Relaxed structures from a DFT study of InMe3 adsorbed on hydroxylated bixbyite In2O3(111), with 3.4 bridging OH per nm²

They can include metastable forms and reference structures, such as a clean host or a free molecule. Learned potentials proposed many of the starting structures, and made any amorphous part.

A slab (C3H21In49O78), relaxed in r2SCAN+rVV10 with the first 49 atoms held:
151
Lattice="14.3236 0 0 -7.1618 12.4046 0 0 0 32" pbc="T T F"
H 4.276 0.312 5.001
H 11.913 3.546 5
H 5.291 8.563 5
H 0.086 6.326 5.257
H -1.729 9.163 5.256
H 1.632 9.319 5.257
O 4.125 0.157 5.938
O 12.12 3.493 5.937
O 5.232 8.755 5.94
O -0.043 6.332 6.211
O 1.694 9.202 6.211
O -1.659 9.272 6.21
O 3.449 5.996 6.622
O -3.696 6.417 6.621
O 0.241 12.394 6.621
O 8.838 3.029 6.812
O 5.363 3.233 6.812
O 7.277 6.14 6.812
O 10.528 0.131 6.859
O 2.008 3.218 6.858
O 8.942 9.053 6.859
In -1.904 5.331 7.169
In 3.492 8.091 7.17
In -1.595 11.385 7.169
In 3.666 1.933 7.328
In 7.031 1.986 7.265
In 10.812 2.209 7.328
In 9.084 5.096 7.264
In 5.364 5.319 7.264
In 7 8.26 7.328
In -0.003 8.269 7.389
In 1.7 5.216 7.525
In -3.497 8.32 7.525
In 1.79 11.269 7.525
In 0.347 2.245 7.673
In -5.394 10.978 7.673
In 5.04 11.583 7.672
O 1.87 0.644 7.817
O 12.826 1.298 7.816
O 6.782 10.46 7.818
O -0.257 4.351 8.133
O 3.517 10.007 8.134
O -3.268 10.448 8.133
O 5.279 0.783 8.196
O 11.002 4.181 8.196
O 5.197 7.437 8.195
O -1.653 7.294 8.305
O 1.667 7.327 8.305
O -0.021 10.185 8.306
O 7.308 2.244 9.329
O 5.444 4.945 9.328
O 8.713 5.211 9.324
O 10.553 1.843 9.519
O 3.48 2.34 9.527
O 7.449 8.217 9.521
O 1.942 4.881 9.689
O -3.904 8.281 9.692
O 1.95 11.647 9.689
O 0.29 2.021 9.845
O 5.26 11.647 9.846
O -5.551 11.136 9.851
In 2.055 0.872 10.164
In 5.412 1.287 10.207
In 12.536 1.345 10.166
In 10.501 4.048 10.204
In 5.559 7.07 10.205
In 6.886 10.183 10.165
In 0 4.138 10.314
In -3.571 10.329 10.318
In 3.57 10.336 10.312
In 7.157 4.138 10.366
In 8.762 1.204 10.451
In 3.815 4.217 10.466
In 1.783 6.928 10.458
In 8.901 6.987 10.459
In -2.059 7.385 10.458
In 0.261 10.489 10.454
O -0.29 6.246 10.774
O 1.886 9.028 10.778
O -1.604 9.532 10.787
O -1.935 3.384 10.947
O 5.189 9.036 10.941
O -3.26 12.383 10.962
O 6.864 0.051 11.149
O 10.831 5.925 11.125
O 3.76 6.421 11.135
O 5.596 3.045 11.374
O 8.884 3.329 11.369
O 6.994 6.036 11.374
O 12.647 0.941 12.309
O 1.641 0.986 12.302
O 7.181 10.481 12.299
O 9.157 0.854 12.444
O 0.266 3.944 12.49
O 3.326 4.066 12.47
O 9.026 7.495 12.458
O -3.841 10.201 12.514
O 3.605 10.661 12.482
O 1.484 6.989 12.805
O -1.875 7.597 12.768
O 0.352 10.223 12.786
In -0.345 6.029 12.963
In 2.1 9.098 12.96
In -1.751 9.652 12.982
In -1.692 3.053 13.111
In 5.357 9.409 13.103
In -3.709 12.338 13.103
In 7.153 12.401 13.204
In 7.373 0.012 13.307
In 3.495 6.055 13.331
In 10.647 6.337 13.321
In 8.973 2.957 13.442
In 5.234 3.163 13.446
In 7.281 6.29 13.449
In 10.848 0.172 13.461
In 1.891 2.929 13.468
In 8.75 9.299 13.465
O -2.007 5.051 13.776
O 3.777 8.143 13.772
O 7.059 2.111 13.87
O 8.954 5.047 13.878
O 5.469 5.232 13.886
O -1.785 11.615 13.873
O 3.683 1.818 14.036
O 10.894 2.265 14.041
O 6.907 8.3 14.03
O 0.033 1.937 14.401
O -5.52 11.406 14.361
O 5.463 11.454 14.395
O 2.176 4.779 14.692
O -4.128 8.108 14.68
O 1.943 11.856 14.656
H -1.508 8.358 15.254
H 0.128 9.081 15.329
H 5.529 11.331 15.348
H -5.384 11.501 15.314
H -0.098 1.934 15.356
H 2.303 4.779 15.644
H -4.112 8.055 15.64
H 1.827 12.051 15.591
C -0.868 9.075 15.78
In -1.649 11.132 16.086
H 7.153 0.982 16.157
H -4.333 10.474 16.581
H -4.116 12.265 16.559
H -0.757 8.67 16.792
C 6.884 0.222 16.894
C -3.689 11.307 16.873
H 0.629 12.17 17.3
H 6.381 0.735 17.717
H -3.644 11.321 17.965

A slab (C3H21In49O78), relaxed in r2SCAN+rVV10 with the first 49 atoms held:
151
Lattice="14.3236 0 0 -7.1618 12.4046 0 0 0 32" pbc="T T F"
H 4.276 0.312 5.001
H 11.913 3.546 5
H 5.291 8.563 5
H 0.086 6.326 5.257
H -1.729 9.163 5.256
H 1.632 9.319 5.257
O 4.125 0.157 5.938
O 12.12 3.493 5.937
O 5.232 8.755 5.94
O -0.043 6.332 6.211
O 1.694 9.202 6.211
O -1.659 9.272 6.21
O 3.449 5.996 6.622
O -3.696 6.417 6.621
O 0.241 12.394 6.621
O 8.838 3.029 6.812
O 5.363 3.233 6.812
O 7.277 6.14 6.812
O 10.528 0.131 6.859
O 2.008 3.218 6.858
O 8.942 9.053 6.859
In -1.904 5.331 7.169
In 3.492 8.091 7.17
In -1.595 11.385 7.169
In 3.666 1.933 7.328
In 7.031 1.986 7.265
In 10.812 2.209 7.328
In 9.084 5.096 7.264
In 5.364 5.319 7.264
In 7 8.26 7.328
In -0.003 8.269 7.389
In 1.7 5.216 7.525
In -3.497 8.32 7.525
In 1.79 11.269 7.525
In 0.347 2.245 7.673
In -5.394 10.978 7.673
In 5.04 11.583 7.672
O 1.87 0.644 7.817
O 12.826 1.298 7.816
O 6.782 10.46 7.818
O -0.257 4.351 8.133
O 3.517 10.007 8.134
O -3.268 10.448 8.133
O 5.279 0.783 8.196
O 11.002 4.181 8.196
O 5.197 7.437 8.195
O -1.653 7.294 8.305
O 1.667 7.327 8.305
O -0.021 10.185 8.306
O 7.315 2.25 9.325
O 5.449 4.95 9.328
O 8.719 5.214 9.328
O 10.55 1.842 9.521
O 3.478 2.341 9.519
O 7.444 8.217 9.527
O 1.947 4.888 9.689
O -3.909 8.278 9.689
O 1.958 11.642 9.692
O 0.291 2.022 9.846
O -5.56 11.139 9.845
O 5.255 11.64 9.851
In 2.056 0.871 10.166
In 5.414 1.283 10.204
In 12.534 1.346 10.165
In 10.501 4.051 10.206
In 5.567 7.07 10.206
In 6.886 10.185 10.164
In 0.001 4.142 10.312
In -3.581 10.332 10.314
In 3.566 10.329 10.318
In 7.163 4.134 10.366
In 8.759 1.199 10.46
In 3.821 4.211 10.451
In 1.788 6.931 10.453
In 8.904 6.989 10.466
In -2.057 7.393 10.458
In 0.26 10.492 10.458
O -0.289 6.254 10.777
O 1.892 9.024 10.787
O -1.611 9.529 10.774
O -1.934 3.389 10.941
O -3.267 12.385 10.947
O 5.189 9.033 10.962
O 6.874 0.059 11.125
O 10.839 5.934 11.135
O 3.771 6.431 11.149
O 5.599 3.043 11.369
O 8.889 3.326 11.375
O 6.997 6.032 11.374
O 12.644 0.941 12.3
O 1.65 0.978 12.309
O 7.192 10.486 12.302
O 3.32 4.043 12.444
O 9.137 0.836 12.458
O 0.265 3.948 12.482
O 9.017 7.488 12.47
O -3.883 10.199 12.49
O 3.59 10.626 12.514
O 1.512 6.985 12.785
O -1.855 7.621 12.805
O 0.352 10.226 12.768
In -0.336 6.033 12.96
In 2.068 9.091 12.982
In -1.771 9.685 12.963
In -1.695 3.057 13.103
In 5.374 9.444 13.104
In -3.675 12.339 13.112
In -0.002 0.005 13.205
In 7.323 0.012 13.322
In 3.482 6.009 13.306
In 10.654 6.347 13.331
In 8.965 2.951 13.449
In 5.233 3.152 13.442
In 7.281 6.287 13.446
In 10.836 0.174 13.466
In 1.884 2.92 13.461
In 8.75 9.299 13.468
O -2.001 5.058 13.772
O -1.787 11.613 13.776
O 7.052 2.123 13.878
O 8.955 5.049 13.886
O 5.457 5.232 13.87
O 3.786 8.138 13.873
O 3.673 1.834 14.041
O 10.893 2.269 14.031
O 6.891 8.302 14.036
O 0.022 1.943 14.395
O -5.504 11.404 14.401
O 5.473 11.478 14.362
O 2.129 4.791 14.655
O -4.114 8.127 14.692
O 1.921 11.922 14.681
H 0.821 9.529 15.248
H -0.117 1.947 15.348
H 0.627 7.75 15.325
H 5.486 11.312 15.314
H -5.44 11.518 15.356
H 2.356 4.795 15.59
H -4.177 8.017 15.644
H 1.867 11.93 15.64
C 1.122 8.617 15.775
In 3.293 8.262 16.084
H 4.42 5.711 16.166
H 5.511 9.824 16.559
H 4.072 10.913 16.577
H 0.717 8.724 16.787
C 3.892 6.326 16.898
C 4.468 9.938 16.871
H 3.038 5.771 17.296
H 4.58 6.504 17.727
H 4.455 9.893 17.962

A slab (C3H21In49O78), relaxed in r2SCAN+rVV10 with the first 49 atoms held:
151
Lattice="14.3236 0 0 -7.1618 12.4046 0 0 0 32" pbc="T T F"
H 4.276 0.312 5.001
H 11.913 3.546 5
H 5.291 8.563 5
H 0.086 6.326 5.257
H -1.729 9.163 5.256
H 1.632 9.319 5.257
O 4.125 0.157 5.938
O 12.12 3.493 5.937
O 5.232 8.755 5.94
O -0.043 6.332 6.211
O 1.694 9.202 6.211
O -1.659 9.272 6.21
O 3.449 5.996 6.622
O -3.696 6.417 6.621
O 0.241 12.394 6.621
O 8.838 3.029 6.812
O 5.363 3.233 6.812
O 7.277 6.14 6.812
O 10.528 0.131 6.859
O 2.008 3.218 6.858
O 8.942 9.053 6.859
In -1.904 5.331 7.169
In 3.492 8.091 7.17
In -1.595 11.385 7.169
In 3.666 1.933 7.328
In 7.031 1.986 7.265
In 10.812 2.209 7.328
In 9.084 5.096 7.264
In 5.364 5.319 7.264
In 7 8.26 7.328
In -0.003 8.269 7.389
In 1.7 5.216 7.525
In -3.497 8.32 7.525
In 1.79 11.269 7.525
In 0.347 2.245 7.673
In -5.394 10.978 7.673
In 5.04 11.583 7.672
O 1.87 0.644 7.817
O 12.826 1.298 7.816
O 6.782 10.46 7.818
O -0.257 4.351 8.133
O 3.517 10.007 8.134
O -3.268 10.448 8.133
O 5.279 0.783 8.196
O 11.002 4.181 8.196
O 5.197 7.437 8.195
O -1.653 7.294 8.305
O 1.667 7.327 8.305
O -0.021 10.185 8.306
O 7.309 2.249 9.328
O 5.442 4.943 9.331
O 8.716 5.213 9.327
O 10.55 1.844 9.522
O 3.483 2.344 9.526
O 7.447 8.219 9.526
O 1.942 4.88 9.694
O -3.91 8.278 9.687
O 1.96 11.644 9.688
O 0.29 2.022 9.849
O -5.56 11.144 9.848
O 5.262 11.646 9.846
In 2.056 0.877 10.164
In 5.417 1.283 10.206
In 12.533 1.346 10.168
In 10.499 4.052 10.206
In 5.559 7.069 10.208
In 6.886 10.185 10.172
In -0.007 4.144 10.309
In -3.582 10.33 10.305
In 3.575 10.338 10.314
In 7.158 4.136 10.367
In 8.759 1.199 10.458
In 3.816 4.211 10.475
In 1.784 6.926 10.457
In 8.9 6.988 10.466
In -2.062 7.393 10.454
In 0.268 10.485 10.452
O -0.295 6.257 10.768
O 1.894 9.025 10.775
O -1.606 9.532 10.768
O -1.937 3.388 10.946
O -3.268 12.386 10.945
O 5.191 9.035 10.951
O 6.878 0.046 11.121
O 10.837 5.934 11.133
O 3.761 6.404 11.143
O 5.6 3.036 11.387
O 8.884 3.328 11.372
O 6.995 6.035 11.374
O 12.646 0.944 12.306
O 1.672 1.001 12.32
O 7.183 10.498 12.313
O 9.132 0.846 12.458
O 0.261 3.968 12.478
O 3.346 4.022 12.491
O 9.02 7.491 12.468
O -3.885 10.187 12.474
O 3.608 10.668 12.49
O 1.49 6.98 12.801
O -1.865 7.625 12.799
O 0.363 10.202 12.806
In -1.772 9.687 12.947
In -0.353 6.042 12.951
In 2.108 9.093 12.957
In -1.703 3.06 13.113
In 5.359 9.422 13.114
In -3.701 12.313 13.09
In -0.003 0.013 13.215
In 7.333 0.003 13.313
In 3.495 6.054 13.332
In 10.648 6.35 13.332
In 8.959 2.955 13.446
In 7.286 6.3 13.45
In 10.835 0.18 13.465
In 1.854 2.951 13.475
In 5.251 3.188 13.464
In 8.748 9.303 13.472
O -1.794 11.632 13.73
O -2.01 5.061 13.772
O 3.782 8.145 13.771
O 7.045 2.115 13.877
O 8.953 5.05 13.882
O 5.467 5.256 13.876
O 10.883 2.271 14.034
O 6.909 8.31 14.037
O 3.662 1.816 14.134
O 0.004 1.963 14.363
O -5.486 11.426 14.387
O 5.465 11.471 14.402
O 2.183 4.795 14.692
O -4.106 8.141 14.681
O 1.921 11.903 14.689
H -0.031 1.975 15.328
H -5.321 11.546 15.331
H 5.535 11.363 15.357
H 2.386 4.727 15.631
H -4.122 8.081 15.641
H 1.856 12.056 15.636
H -2.868 11.319 15.89
H 6.255 2.691 16.341
H 5.094 4.029 16.267
In 3.707 1.604 16.391
H 1.214 3.075 16.554
C 5.3 3.056 16.725
C -3.236 11.856 16.765
H 0.974 1.342 16.911
C 1.659 2.192 17.02
H -4.172 11.404 17.113
H -2.504 11.709 17.563
H 5.411 3.227 17.799
H 1.712 2.401 18.093

A slab (C3H21In49O78), relaxed in r2SCAN+rVV10 with the first 49 atoms held:
151
Lattice="14.3236 0 0 -7.1618 12.4046 0 0 0 32" pbc="T T F"
H 4.276 0.312 5.001
H 11.913 3.546 5
H 5.291 8.563 5
H 0.086 6.326 5.257
H -1.729 9.163 5.256
H 1.632 9.319 5.257
O 4.125 0.157 5.938
O 12.12 3.493 5.937
O 5.232 8.755 5.94
O -0.043 6.332 6.211
O 1.694 9.202 6.211
O -1.659 9.272 6.21
O 3.449 5.996 6.622
O -3.696 6.417 6.621
O 0.241 12.394 6.621
O 8.838 3.029 6.812
O 5.363 3.233 6.812
O 7.277 6.14 6.812
O 10.528 0.131 6.859
O 2.008 3.218 6.858
O 8.942 9.053 6.859
In -1.904 5.331 7.169
In 3.492 8.091 7.17
In -1.595 11.385 7.169
In 3.666 1.933 7.328
In 7.031 1.986 7.265
In 10.812 2.209 7.328
In 9.084 5.096 7.264
In 5.364 5.319 7.264
In 7 8.26 7.328
In -0.003 8.269 7.389
In 1.7 5.216 7.525
In -3.497 8.32 7.525
In 1.79 11.269 7.525
In 0.347 2.245 7.673
In -5.394 10.978 7.673
In 5.04 11.583 7.672
O 1.87 0.644 7.817
O 12.826 1.298 7.816
O 6.782 10.46 7.818
O -0.257 4.351 8.133
O 3.517 10.007 8.134
O -3.268 10.448 8.133
O 5.279 0.783 8.196
O 11.002 4.181 8.196
O 5.197 7.437 8.195
O -1.653 7.294 8.305
O 1.667 7.327 8.305
O -0.021 10.185 8.306
O 7.317 2.241 9.332
O 5.445 4.944 9.327
O 8.716 5.206 9.327
O 10.547 1.845 9.526
O 3.477 2.34 9.526
O 7.447 8.216 9.522
O 1.942 4.88 9.687
O -3.907 8.282 9.688
O 1.96 11.647 9.695
O 0.287 2.018 9.848
O -5.56 11.14 9.847
O 5.261 11.646 9.85
In 2.056 0.871 10.171
In 5.418 1.28 10.209
In 12.531 1.343 10.163
In 10.499 4.051 10.205
In 5.559 7.068 10.206
In 6.886 10.182 10.168
In 0.002 4.138 10.306
In -3.583 10.332 10.314
In 3.572 10.329 10.31
In 7.157 4.132 10.366
In 8.764 1.199 10.476
In 3.816 4.214 10.465
In 1.785 6.923 10.454
In 8.901 6.987 10.456
In -2.057 7.395 10.453
In 0.267 10.488 10.457
O -0.294 6.248 10.769
O 1.885 9.022 10.77
O -1.605 9.533 10.776
O -1.934 3.382 10.941
O 5.191 9.034 10.946
O -3.263 12.383 10.951
O 6.892 0.055 11.143
O 10.838 5.935 11.119
O 3.761 6.419 11.133
O 5.593 3.042 11.373
O 8.888 3.332 11.385
O 6.994 6.031 11.371
O 1.637 0.973 12.312
O 12.615 0.95 12.322
O 7.179 10.479 12.305
O 9.161 0.885 12.492
O 0.277 3.944 12.479
O 3.32 4.066 12.467
O 9.019 7.486 12.457
O -3.885 10.195 12.49
O 3.591 10.65 12.479
O 1.485 6.977 12.801
O -1.861 7.621 12.803
O 0.369 10.207 12.807
In -0.348 6.029 12.949
In 2.103 9.079 12.952
In -1.771 9.685 12.958
In -1.658 3.048 13.087
In 5.358 9.402 13.113
In -3.682 12.334 13.115
In 7.148 12.395 13.21
In 3.495 6.047 13.331
In 10.647 6.349 13.312
In 0.168 12.403 13.334
In 5.217 3.161 13.448
In 7.278 6.283 13.446
In 10.838 0.136 13.477
In 1.889 2.923 13.473
In 8.924 2.955 13.461
In 8.747 9.293 13.466
O -2.024 5.039 13.716
O 3.779 8.134 13.771
O -1.787 11.607 13.773
O 7.027 2.104 13.867
O 8.96 5.045 13.88
O 5.468 5.229 13.881
O 3.666 1.828 14.038
O 6.911 8.291 14.034
O 10.91 2.281 14.12
O 0.005 1.932 14.392
O -5.509 11.401 14.402
O 5.457 11.425 14.362
O 2.163 4.777 14.686
O -4.112 8.114 14.689
O 1.925 11.91 14.702
H -0.177 1.963 15.34
H 5.477 11.393 15.328
H -5.451 11.514 15.357
H 2.242 4.788 15.643
H -4.211 7.98 15.636
H 1.882 12.111 15.642
H -0.861 3.945 16.067
H 8.251 2.223 16.242
H 8.657 3.947 16.302
In 11.043 2.528 16.363
H -2.135 5.035 16.567
H 4.023 12.079 16.596
C 8.925 2.96 16.687
C -1.732 4.034 16.722
H 12.818 0.379 16.754
C 11.757 0.52 16.989
H 8.731 2.962 17.763
H -1.385 3.95 17.756
H 11.675 0.469 18.078

A slab (C3H21In49O78), relaxed in r2SCAN+rVV10 with the first 49 atoms held:
151
Lattice="14.3236 0 0 -7.1618 12.4046 0 0 0 32" pbc="T T F"
H 4.276 0.312 5.001
H 11.913 3.546 5
H 5.291 8.563 5
H 0.086 6.326 5.257
H -1.729 9.163 5.256
H 1.632 9.319 5.257
O 4.125 0.157 5.938
O 12.12 3.493 5.937
O 5.232 8.755 5.94
O -0.043 6.332 6.211
O 1.694 9.202 6.211
O -1.659 9.272 6.21
O 3.449 5.996 6.622
O -3.696 6.417 6.621
O 0.241 12.394 6.621
O 8.838 3.029 6.812
O 5.363 3.233 6.812
O 7.277 6.14 6.812
O 10.528 0.131 6.859
O 2.008 3.218 6.858
O 8.942 9.053 6.859
In -1.904 5.331 7.169
In 3.492 8.091 7.17
In -1.595 11.385 7.169
In 3.666 1.933 7.328
In 7.031 1.986 7.265
In 10.812 2.209 7.328
In 9.084 5.096 7.264
In 5.364 5.319 7.264
In 7 8.26 7.328
In -0.003 8.269 7.389
In 1.7 5.216 7.525
In -3.497 8.32 7.525
In 1.79 11.269 7.525
In 0.347 2.245 7.673
In -5.394 10.978 7.673
In 5.04 11.583 7.672
O 1.87 0.644 7.817
O 12.826 1.298 7.816
O 6.782 10.46 7.818
O -0.257 4.351 8.133
O 3.517 10.007 8.134
O -3.268 10.448 8.133
O 5.279 0.783 8.196
O 11.002 4.181 8.196
O 5.197 7.437 8.195
O -1.653 7.294 8.305
O 1.667 7.327 8.305
O -0.021 10.185 8.306
O 7.326 2.244 9.35
O 5.458 4.955 9.345
O 8.736 5.225 9.352
O 10.531 1.867 9.555
O 3.487 2.33 9.55
O 7.454 8.208 9.565
O 1.951 4.882 9.693
O -3.904 8.269 9.727
O 1.955 11.648 9.707
O 0.281 2.013 9.864
O -5.555 11.127 9.863
O 5.237 11.654 9.86
In 12.525 1.347 10.143
In 6.862 10.195 10.12
In 2.052 0.862 10.172
In 5.415 1.276 10.214
In 10.498 4.055 10.199
In 5.566 7.066 10.204
In 0.013 4.143 10.291
In -3.57 10.33 10.31
In 3.553 10.311 10.288
In 7.162 4.142 10.359
In 1.794 6.919 10.443
In -2.04 7.384 10.429
In 0.258 10.489 10.444
In 8.759 1.189 10.481
In 3.822 4.211 10.469
In 8.908 6.994 10.526
O -0.299 6.249 10.811
O 1.856 9.019 10.785
O -1.597 9.503 10.82
O -1.931 3.392 10.944
O 5.173 9.032 10.934
O -3.259 12.366 10.983
O 6.896 0.051 11.178
O 10.855 5.933 11.17
O 3.772 6.42 11.151
O 5.622 3.037 11.397
O 8.889 3.413 11.446
O 7.027 6.048 11.413
O 1.627 0.964 12.334
O 7.103 10.534 12.269
O 12.55 0.972 12.367
O 9.155 0.941 12.527
O 0.307 3.942 12.471
O 3.34 4.06 12.481
O -3.894 10.152 12.535
O 3.563 10.626 12.478
O 9.064 7.43 12.634
O 1.508 6.952 12.814
O 0.381 10.221 12.886
In -1.6 3.04 13.045
In -0.317 6.006 12.987
O -1.835 7.6 12.97
In 2.079 9.037 12.951
In -1.737 9.679 12.977
In 5.304 9.398 13.079
In -3.686 12.333 13.134
In 14.282 0.021 13.222
In 3.493 6.044 13.341
In -3.578 6.282 13.31
In 8.622 9.376 13.298
In 0.134 12.4 13.367
In 10.804 0.075 13.453
In 1.902 2.92 13.477
In 8.817 2.931 13.454
In 5.191 3.152 13.458
In 7.221 6.306 13.479
O -1.98 4.952 13.817
O 3.77 8.134 13.812
O -1.811 11.594 13.815
O 5.459 5.223 13.926
O 6.981 2.085 13.96
O 6.892 8.344 14.004
O 3.65 1.82 14.08
O 10.862 2.264 14.233
O 8.924 4.988 14.168
O -0.014 1.956 14.42
O -5.571 11.365 14.408
O 5.42 11.472 14.425
O 2.141 4.771 14.714
O 1.928 12.111 14.777
O -4.051 7.311 15.206
H -0.126 1.977 15.377
H 5.488 11.308 15.373
H -5.519 11.417 15.369
H 1.908 11.506 15.525
C 11.058 2.436 15.644
H 2.35 4.718 15.652
H -3.244 7.512 15.692
H 11.386 3.453 15.849
H 11.822 1.736 16.005
H 10.132 2.227 16.187
In 9.101 5.767 16.232
H 6.345 5.756 16.295
H 6.91 7.432 16.306
C 7.096 6.434 16.704
H -2.737 5.113 17.208
C 10.588 5.066 17.643
H 7.003 6.45 17.792
H 10.399 4.056 18.003
H 10.549 5.743 18.5

A slab (C3H21In49O78), relaxed in r2SCAN+rVV10 with the first 49 atoms held:
151
Lattice="14.3236 0 0 -7.1618 12.4046 0 0 0 32" pbc="T T F"
H 4.276 0.312 5.001
H 11.913 3.546 5
H 5.291 8.563 5
H 0.086 6.326 5.257
H -1.729 9.163 5.256
H 1.632 9.319 5.257
O 4.125 0.157 5.938
O 12.12 3.493 5.937
O 5.232 8.755 5.94
O -0.043 6.332 6.211
O 1.694 9.202 6.211
O -1.659 9.272 6.21
O 3.449 5.996 6.622
O -3.696 6.417 6.621
O 0.241 12.394 6.621
O 8.838 3.029 6.812
O 5.363 3.233 6.812
O 7.277 6.14 6.812
O 10.528 0.131 6.859
O 2.008 3.218 6.858
O 8.942 9.053 6.859
In -1.904 5.331 7.169
In 3.492 8.091 7.17
In -1.595 11.385 7.169
In 3.666 1.933 7.328
In 7.031 1.986 7.265
In 10.812 2.209 7.328
In 9.084 5.096 7.264
In 5.364 5.319 7.264
In 7 8.26 7.328
In -0.003 8.269 7.389
In 1.7 5.216 7.525
In -3.497 8.32 7.525
In 1.79 11.269 7.525
In 0.347 2.245 7.673
In -5.394 10.978 7.673
In 5.04 11.583 7.672
O 1.87 0.644 7.817
O 12.826 1.298 7.816
O 6.782 10.46 7.818
O -0.257 4.351 8.133
O 3.517 10.007 8.134
O -3.268 10.448 8.133
O 5.279 0.783 8.196
O 11.002 4.181 8.196
O 5.197 7.437 8.195
O -1.653 7.294 8.305
O 1.667 7.327 8.305
O -0.021 10.185 8.306
O 7.31 2.248 9.352
O 5.465 4.953 9.357
O 8.737 5.232 9.356
O 10.532 1.857 9.555
O 3.507 2.339 9.56
O 7.452 8.211 9.576
O 1.941 4.887 9.692
O -3.908 8.272 9.731
O 1.947 11.652 9.704
O 5.24 11.654 9.846
O 0.294 2.018 9.859
O -5.552 11.133 9.864
In 6.86 10.202 10.12
In 2.057 0.869 10.172
In 5.417 1.278 10.212
In 12.535 1.35 10.15
In 10.507 4.051 10.197
In 5.57 7.085 10.211
In -0.001 4.138 10.302
In -3.57 10.335 10.305
In 3.559 10.338 10.299
In 3.809 4.232 10.446
In 7.174 4.15 10.369
In 1.788 6.927 10.439
In -2.045 7.383 10.436
In 0.256 10.469 10.423
In 8.751 1.192 10.472
In 8.912 6.998 10.544
O -0.297 6.252 10.804
O 1.872 9.028 10.78
O -1.606 9.508 10.81
O -1.935 3.393 10.953
O 5.169 9.049 10.956
O -3.256 12.372 10.979
O 3.773 6.429 11.145
O 6.874 0.02 11.161
O 10.838 5.933 11.173
O 5.682 3.008 11.449
O 8.892 3.378 11.425
O 7.033 6.061 11.425
O 12.62 0.937 12.309
O 1.663 0.981 12.342
O 7.12 10.546 12.261
O 9.052 0.908 12.534
O 0.29 3.929 12.478
O 3.316 4.079 12.456
O -3.885 10.177 12.544
O 3.551 10.692 12.497
O 9.09 7.456 12.672
O 1.511 6.965 12.809
O -1.842 7.607 12.931
In 2.105 9.054 12.941
O 0.36 10.155 12.875
In -0.309 6 12.977
In -1.761 9.675 12.968
In -1.659 3.022 13.096
In 5.304 9.454 13.1
In -3.668 12.357 13.129
In 14.301 0.036 13.218
In 3.482 6.081 13.336
In -3.56 6.281 13.318
In 8.615 9.404 13.292
In 0.181 12.275 13.314
In 9.046 2.929 13.436
In 5.112 3.244 13.423
In 10.825 0.179 13.48
In 1.88 2.928 13.481
In 7.229 6.331 13.491
O -1.952 4.986 13.811
O 3.78 8.16 13.813
O -1.781 11.619 13.813
O 5.446 5.259 13.952
O 6.891 8.364 14.012
O 3.682 1.851 14.092
O 10.919 2.252 14.073
O 8.873 4.974 14.088
O 7.032 2.177 14.16
O 0.01 1.947 14.426
O -5.55 11.382 14.408
O 5.442 11.463 14.413
O 2.176 4.778 14.703
O 1.874 12.079 14.77
O -3.879 7.038 15.343
H -0.166 1.954 15.374
H 5.516 11.327 15.365
H -5.526 11.431 15.371
H 1.857 11.477 15.521
C 6.934 2.148 15.605
H 2.331 4.753 15.652
H -3.011 7.109 15.756
H 6.016 1.629 15.894
H 7.792 1.618 16.026
H 6.903 3.169 16.002
In 9.244 5.421 16.208
H 11.555 4.073 16.302
H 7.335 7.366 16.384
H 6.533 5.793 16.463
C 7.396 6.363 16.811
H 10.298 2.996 16.919
C 10.687 4.013 16.96
H 7.349 6.437 17.898
H 10.972 4.248 17.986

The free adsorbate (C3H9In), relaxed in r2SCAN+rVV10:
13
C3H9In
In -0.004 -0.005 -0.009
C 1.367 1.632 0.371
H 0.95 2.346 1.08
H 1.561 2.159 -0.566
H 2.322 1.267 0.749
C 0.756 -1.907 -0.726
H 0.033 -2.403 -1.374
H 0.941 -2.563 0.128
H 1.695 -1.784 -1.264
C -2.126 0.271 0.345
H -2.719 -0.543 -0.072
H -2.311 0.316 1.421
H -2.464 1.215 -0.085
